Fr2NaAgF6 (Fm-3m)

This crystal was derived from Fr2KAgF6 (Fm-3m; itself a constructed crystal) by replacing K by Na.

We optimised the atoms and lattice with plane-wave r2SCAN in our DFT code, keeping the symmetry. For comparison we relaxed it with the hybrid HSE06 (our DFT code), PBEsol (our DFT code) and the machine-learned potential PET-MAD-S 1.6.

Computing times, on virtual CPUs of a shared AMD EPYC server
Method | k-points | One run
r2SCAN (our DFT code) | 6×6×6 | 27 s on 1 CPU
PBEsol (our DFT code) | 6×6×6 | 25 s on 1 CPU
OFR2 (VASP) | 6×6×6 | not given
r2SCAN+D3(BJ)-ATM (our DFT code) | 6×6×6 | 16 s on 1 CPU
HSE06 (our DFT code) | 6×6×6 | 36 s on 8 CPUs
PET-MAD-S 1.6 | n/a | under 1 s on 1 CPU
One run is the wall time to compute the 10-atom cell from scratch, at fixed geometry with those k-points, plus any analysis of its bands, orbitals and charges, which differs between methods.

HSE06 tends to make a metal's bands too wide and its moments too large, so a GGA is often nearer to measurement. The density of states is a broadened average over interpolated bands, and can be 20% or more from the value at the Fermi level itself. A review of the runs doubts the density of states, as the average over energy may be far from the value at the Fermi level itself, and can even change the other way.

Property | r2SCAN | HSE06 | PBEsol | PET-MAD-S 1.6
Formation energy (eV/atom) | −2.256 | −1.979 | −2.061 | −2.420
Volume per atom (Å³) | 18.09 | 18.59 | 17.89 | 17.65
Bulk modulus (GPa) | n/a | n/a | n/a | 56
Density of states at E_F (states/eV per atom) | 0.98 | 0.92 | 0.96 | n/a
Highest phonon at Γ (cm⁻¹) | 405 | 393 | 407 | 397

It has no band gap in r2SCAN, and the states at the Fermi level are mainly F p and Ag d. It has none in HSE06 either.

At 0 K, r2SCAN finds it unstable, with imaginary vibration at the zone centre (down to 201i cm⁻¹).

{"space_group": "Fm-3m (No. 225)", "abc_angstrom": [8.977, 8.977, 8.977], "angles": [90, 90, 90], "sites": [["F", "24e", 0, 0, 0.265], ["Na", "4a", 0, 0, 0], ["Ag", "4b", 0, 0, 0.5], ["Fr", "8c", 0.25, 0.25, 0.25]]}